Relaxed surfaces of NbCr2O6 (P42/mnm)

Miller indices refer to the conventional cell with roughly a = 4.6 Å, c = 8.9 Å. A slab's termination, or an adsorbate's site, needn't be the most stable one. Unless it was free, the lattice is the bulk crystal's, which may come from another functional.

A (110) slab with H added as an adsorbate (12 Cr, 1 H, 6 Nb and 36 O atoms, net moment 31 μB), relaxed in RPBE with the first 33 atoms held:
55
Lattice="6.5778 0 0 0 8.9802 0 0 0 23.9822" pbc="T T F"
O 0 2.954 6.167
O 0 6.026 6.167
O 0 0 6.364
Nb 0 4.49 7.222
O 2.027 1.474 7.271
O 4.551 1.474 7.271
O 2.067 4.49 7.339
O 4.511 4.49 7.339
O 2.027 7.506 7.271
O 4.551 7.506 7.271
Cr 0 1.489 7.375
Cr 0 7.491 7.375
Nb 3.289 0 7.623
Cr 3.289 3.002 7.552
Cr 3.289 5.978 7.552
O 0 0 8.729
O 0 2.928 8.741
O 0 6.052 8.741
O 3.289 2.995 9.429
O 3.289 5.986 9.429
O 3.289 0 9.49
Nb 0 0 10.741
O 1.312 1.495 10.741
Cr 3.289 1.492 10.741
O 5.266 1.495 10.741
Cr 0 2.998 10.741
O 1.251 4.49 10.741
Nb 3.289 4.49 10.741
O 5.327 4.49 10.741
Cr 0 5.982 10.741
O 1.312 7.485 10.741
Cr 3.289 7.488 10.741
O 5.266 7.485 10.741
O 3.289 0 12.019
O 3.292 2.994 12.058
O 3.292 5.986 12.058
O 6.554 2.963 12.723
O 6.554 6.017 12.723
O 6.574 0 12.812
Nb 3.249 0 13.877
Cr 3.292 3.004 13.934
Cr 3.292 5.977 13.934
Cr 6.56 1.528 14.038
Cr 6.56 7.452 14.038
O 2.067 4.49 14.137
O 2.009 1.488 14.194
O 4.551 1.464 14.233
O 4.5 4.49 14.156
O 2.009 7.493 14.194
O 4.551 7.516 14.233
Nb 0.001 4.49 14.28
O 0.061 0 15.344
O 6.565 2.966 15.334
O 6.565 6.014 15.334
H 6.032 0 16.1

A (110) slab (12 Cr, 6 Nb and 36 O atoms, net moment 30 μB), relaxed in RPBE with the first 33 atoms held:
54
Lattice="6.5778 0 0 0 8.9802 0 0 0 23.9822" pbc="T T F"
O 0 2.954 6.167
O 0 6.026 6.167
O 0 0 6.364
Nb 0 4.49 7.222
O 2.027 1.474 7.271
O 4.551 1.474 7.271
O 2.067 4.49 7.339
O 4.511 4.49 7.339
O 2.027 7.506 7.271
O 4.551 7.506 7.271
Cr 0 1.489 7.375
Cr 0 7.491 7.375
Nb 3.289 0 7.623
Cr 3.289 3.002 7.552
Cr 3.289 5.978 7.552
O 0 0 8.729
O 0 2.928 8.741
O 0 6.052 8.741
O 3.289 2.995 9.429
O 3.289 5.986 9.429
O 3.289 0 9.49
Nb 0 0 10.741
O 1.312 1.495 10.741
Cr 3.289 1.492 10.741
O 5.266 1.495 10.741
Cr 0 2.998 10.741
O 1.251 4.49 10.741
Nb 3.289 4.49 10.741
O 5.327 4.49 10.741
Cr 0 5.982 10.741
O 1.312 7.485 10.741
Cr 3.289 7.488 10.741
O 5.266 7.485 10.741
O 3.291 0 12.017
O 3.291 2.996 12.059
O 3.291 5.984 12.059
O 0.004 2.927 12.743
O 0.004 6.053 12.743
O 0.003 0 12.754
Nb 3.292 0 13.877
Cr 3.297 3.002 13.934
Cr 3.297 5.978 13.934
Cr 0.004 1.489 14.11
O 2.074 4.49 14.146
O 4.518 4.49 14.146
Cr 0.004 7.491 14.11
O 2.033 1.478 14.222
O 4.558 1.478 14.221
O 2.033 7.502 14.222
O 4.558 7.503 14.221
Nb 0.008 4.49 14.261
O 0.006 0 15.121
O 0.008 2.955 15.317
O 0.008 6.026 15.317

A (110) slab with OH added as an adsorbate (12 Cr, 1 H, 6 Nb and 37 O atoms, net moment 29 μB), relaxed in RPBE with the first 33 atoms held:
56
Lattice="6.5778 0 0 0 8.9802 0 0 0 23.9822" pbc="T T F"
O 0 2.954 6.167
O 0 6.026 6.167
O 0 0 6.364
Nb 0 4.49 7.222
O 2.027 1.474 7.271
O 4.551 1.474 7.271
O 2.067 4.49 7.339
O 4.511 4.49 7.339
O 2.027 7.506 7.271
O 4.551 7.506 7.271
Cr 0 1.489 7.375
Cr 0 7.491 7.375
Nb 3.289 0 7.623
Cr 3.289 3.002 7.552
Cr 3.289 5.978 7.552
O 0 0 8.729
O 0 2.928 8.741
O 0 6.052 8.741
O 3.289 2.995 9.429
O 3.289 5.986 9.429
O 3.289 0 9.49
Nb 0 0 10.741
O 1.312 1.495 10.741
Cr 3.289 1.492 10.741
O 5.266 1.495 10.741
Cr 0 2.998 10.741
O 1.251 4.49 10.741
Nb 3.289 4.49 10.741
O 5.327 4.49 10.741
Cr 0 5.982 10.741
O 1.312 7.485 10.741
Cr 3.289 7.488 10.741
O 5.266 7.485 10.741
O 3.293 3.014 12.018
O 3.293 6.009 12.05
O 3.293 8.971 12.003
O 6.571 2.971 12.747
O 6.569 6.116 12.735
O 6.57 8.957 12.746
Nb 3.312 0.002 13.863
Cr 3.268 5.98 13.906
Cr 6.576 1.429 14.061
O 4.557 1.458 14.147
O 2.054 4.492 14.056
Cr 0.019 7.418 14.144
O 1.999 1.42 14.192
Nb 6.526 4.395 14.244
O 4.518 4.521 14.15
O 2.02 7.477 14.196
O 4.53 7.468 14.237
Cr 3.241 3.032 14.259
O 6.567 8.88 15.11
O 0.028 2.938 15.342
O 0.035 6.01 15.287
O 3.252 3.035 16.065
H 2.422 2.66 16.418

A (110) slab (12 Cr, 6 Nb and 36 O atoms, net moment 30 μB), relaxed in RPBE with the first 33 atoms held:
54
Lattice="6.5778 0 0 0 8.9802 0 0 0 23.9822" pbc="T T F"
O 0 2.954 6.167
O 0 6.026 6.167
O 0 0 6.364
Nb 0 4.49 7.222
O 2.027 1.474 7.271
O 4.551 1.474 7.271
O 2.067 4.49 7.339
O 4.511 4.49 7.339
O 2.027 7.506 7.271
O 4.551 7.506 7.271
Cr 0 1.489 7.375
Cr 0 7.491 7.375
Nb 3.289 0 7.623
Cr 3.289 3.002 7.552
Cr 3.289 5.978 7.552
O 0 0 8.729
O 0 2.928 8.741
O 0 6.052 8.741
O 3.289 2.995 9.429
O 3.289 5.986 9.429
O 3.289 0 9.49
Nb 0 0 10.741
O 1.312 1.495 10.741
Cr 3.289 1.492 10.741
O 5.266 1.495 10.741
Cr 0 2.998 10.741
O 1.251 4.49 10.741
Nb 3.289 4.49 10.741
O 5.327 4.49 10.741
Cr 0 5.982 10.741
O 1.312 7.485 10.741
Cr 3.289 7.488 10.741
O 5.266 7.485 10.741
O 3.289 8.971 12.02
O 3.29 2.989 12.061
O 3.29 5.971 12.066
O 6.577 6.116 12.74
O 6.577 2.965 12.778
O 6.576 8.955 12.753
Cr 3.286 2.953 13.94
Cr 3.286 5.927 13.943
Nb 3.289 8.926 13.881
Cr -0.001 1.381 14.099
Cr -0.001 7.371 14.142
O 2.02 1.416 14.228
O 4.553 1.418 14.231
O 2.062 4.438 14.164
O 4.512 4.438 14.168
O 2.028 7.442 14.223
O 4.545 7.44 14.228
Nb 6.575 4.329 14.291
O 6.577 8.836 15.126
O 0 5.969 15.3
O -0.001 2.886 15.401
